Relaxed point defects in ScTlS2 (P63/mmc)

Each is one defect in a periodic cell, named by the atoms that it adds and removes. Nearby atoms may have rearranged, and its site needn't be the most stable one. Unless it was free, the lattice is the bulk crystal's, which may come from another functional.

One interstitial H atom (HS28Sc14Tl14, charge +1), loosely relaxed in r2SCAN:
57
Lattice="7.571 6.5567 0 -1.8928 9.8351 0 0 0 14.9608" pbc="T T T"
Sc 3.783 13.112 0
S -0.004 2.188 1.227
S 1.908 5.462 1.399
S 5.688 5.465 1.4
S -0.018 8.731 1.403
S 3.779 8.768 1.401
S 1.882 12.035 1.402
S 5.666 12.01 1.398
H 0.01 2.193 2.578
Tl 3.77 4.351 3.648
Tl 1.889 7.649 3.63
Tl 5.659 14.229 3.644
Tl 3.808 10.934 3.651
Tl -0.004 4.479 4.048
Tl 5.583 7.6 4.043
Tl 0.084 10.876 4.051
S -0.001 2.187 6.075
S 1.895 5.467 6.08
S 5.675 5.466 6.081
S -0.003 8.739 6.08
S 3.78 8.748 6.081
S 1.893 12.023 6.082
S 5.677 12.022 6.083
Sc 1.908 3.286 7.513
Sc 0.009 6.549 7.508
Sc 3.79 6.565 7.506
Sc 1.884 9.834 7.505
Sc 5.668 9.842 7.512
Sc 3.789 13.114 7.498
Sc 5.679 16.374 7.512
S 0.008 4.367 8.903
S 3.797 4.372 8.906
S 1.898 7.647 8.91
S 5.684 7.65 8.902
S 0 10.924 8.901
S 3.785 10.93 8.906
S 5.682 14.196 8.908
Tl 0.005 2.184 11.246
Tl 1.887 5.469 11.227
Tl 5.701 5.479 11.184
Tl 0.019 8.747 11.228
Tl 3.79 8.727 11.228
Tl 1.874 12.026 11.18
Tl 5.686 11.995 11.188
S 0.009 4.348 13.546
S 3.832 4.404 13.506
S 1.895 7.647 13.541
S 5.702 7.662 13.548
S -0.017 10.932 13.548
S 3.735 10.942 13.505
S 5.69 14.151 13.505
Sc 2.008 3.346 14.883
Sc 5.565 9.903 14.884
Sc 5.68 16.257 14.884
Sc 0.017 6.531 14.952
Sc 3.8 6.589 14.955
Sc 1.858 9.835 14.954

One interstitial H atom (HS28Sc14Tl14, charge -1), relaxed in r2SCAN:
57
Lattice="7.571 6.5567 0 -1.8928 9.8351 0 0 0 14.9608" pbc="T T T"
Sc 1.891 9.876 0.008
S -0.036 2.255 1.312
S 1.873 5.477 1.347
S 5.696 12.069 1.328
S 5.674 5.51 1.395
S -0.021 8.778 1.382
S 3.802 8.78 1.37
S 1.887 12.081 1.378
Tl -0.028 4.347 3.734
Tl 3.727 4.438 3.731
Tl 1.944 7.749 3.735
Tl 5.817 7.683 3.739
H 1.871 9.923 3.737
Tl 0.037 10.931 3.737
Tl 3.792 10.862 3.736
Tl 5.673 14.166 3.734
S 1.874 5.477 6.122
S 5.675 5.512 6.074
S -0.022 8.779 6.088
S 3.803 8.779 6.101
S 1.887 12.081 6.092
S 5.697 12.068 6.143
S -0.036 2.254 6.159
Sc -0.006 0.048 7.501
Sc 1.889 3.316 7.516
Sc -0.002 6.599 7.511
Sc 3.774 6.592 7.489
Sc 1.891 9.876 7.462
Sc 5.674 9.884 7.539
Sc 3.788 13.157 7.491
S 3.794 4.413 8.919
S 1.901 7.699 8.907
S 5.667 7.676 8.933
S 0.01 10.951 8.914
S 3.767 10.976 8.919
S 5.676 14.257 8.923
S 0.008 4.419 8.964
Tl 0.011 2.205 11.215
Tl 1.914 5.528 11.215
Tl 5.678 5.502 11.215
Tl 0.014 8.783 11.216
Tl 3.773 8.784 11.216
Tl 1.891 12.058 11.214
Tl 5.663 12.075 11.215
S 0.008 4.416 13.466
S 3.794 4.411 13.512
S 1.9 7.698 13.524
S 5.667 7.675 13.498
S 0.009 10.948 13.516
S 3.766 10.974 13.511
S 5.676 14.256 13.507
Sc -0.006 0.047 14.931
Sc 1.888 3.315 14.914
Sc -0.004 6.598 14.919
Sc 3.773 6.591 14.942
Sc 5.674 9.883 14.892
Sc 3.788 13.156 14.939

One interstitial H atom (HS28Sc14Tl14, atomic moments summing to 0.4 μB), relaxed in r2SCAN:
57
Lattice="7.571 6.5567 0 -1.8928 9.8351 0 0 0 14.9608" pbc="T T T"
S -0.005 2.206 1.212
S -0.036 8.75 1.346
S 1.892 5.466 1.381
S 5.69 5.482 1.38
S 3.778 8.786 1.359
S 1.866 12.045 1.372
S 5.656 12.027 1.379
H 0.198 1.935 2.549
Tl 3.751 4.413 3.683
Tl 2.103 7.706 3.732
Tl 3.747 10.891 3.712
Tl 5.768 14.224 3.676
Tl 5.72 7.507 3.937
Tl 0.203 10.7 3.874
Tl -0.027 4.38 4.007
S 1.864 5.469 6.097
S 5.664 5.474 6.102
S -0.032 8.745 6.141
S 3.78 8.768 6.127
S 1.87 12.034 6.114
S 5.665 12.028 6.114
S -0.022 2.202 6.15
Sc 1.882 3.286 7.524
Sc -0.014 6.565 7.523
Sc 3.768 6.573 7.505
Sc 7.551 6.559 7.534
Sc 1.873 9.846 7.518
Sc 5.669 9.85 7.54
Sc 3.762 13.118 7.502
S -0.001 4.386 8.939
S 3.779 4.389 8.919
S 1.887 7.652 8.93
S 5.654 7.652 8.937
S -0.011 10.932 8.94
S 3.77 10.944 8.934
S 5.657 14.204 8.935
Tl -0.012 2.195 11.235
Tl 1.883 5.477 11.216
Tl 5.679 5.482 11.185
Tl 0.007 8.745 11.219
Tl 3.771 8.741 11.22
Tl 1.872 12.045 11.174
Tl 5.675 12.011 11.189
S 0 4.356 13.535
S 3.822 4.414 13.502
S 1.885 7.649 13.526
S 5.677 7.677 13.526
S -0.008 10.942 13.5
S 3.737 10.959 13.495
S 5.675 14.166 13.494
Sc 5.67 16.301 14.849
Sc 1.986 3.349 14.87
Sc 0.004 6.538 14.947
Sc 1.853 9.845 14.93
Sc 5.562 9.918 14.876
Sc 3.783 6.592 14.953
Sc 3.774 13.128 14.958
